Relaxed crystal structures

La2Au3Ge (Fmmm), relaxed in r2SCAN:
{"group": "Fmmm", "cell": {"a": 7.756, "b": 9.259, "c": 16.089}, "sites": [["La", "8f", 0.25, 0.25, 0.25], ["La", "8g", 0.2366, 0, 0], ["Au", "8i", 0, 0, 0.1726], ["Au", "16m", 0, 0.2414, 0.4143], ["Ge", "8i", 0, 0, 0.3353]]}

La2Au17 (R-3m), relaxed in r2SCAN:
{"group": "R-3m", "cell": {"a": 9.582, "c": 14.213}, "sites": [["La", "6c", 0, 0, 0.3362], ["Au", "6c", 0, 0, 0.1024], ["Au", "9d", 0.5, 0, 0.5], ["Au", "18f", 0.3009, 0, 0], ["Au", "18h", 0.161, 0.839, 0.4803]]}

LaAu4 (I4/mmm), relaxed in r2SCAN:
{"group": "I4/mmm", "cell": {"a": 6.644, "c": 4.924}, "sites": [["La", "2a", 0, 0, 0], ["Au", "8j", 0.2015, 0.5, 0]]}
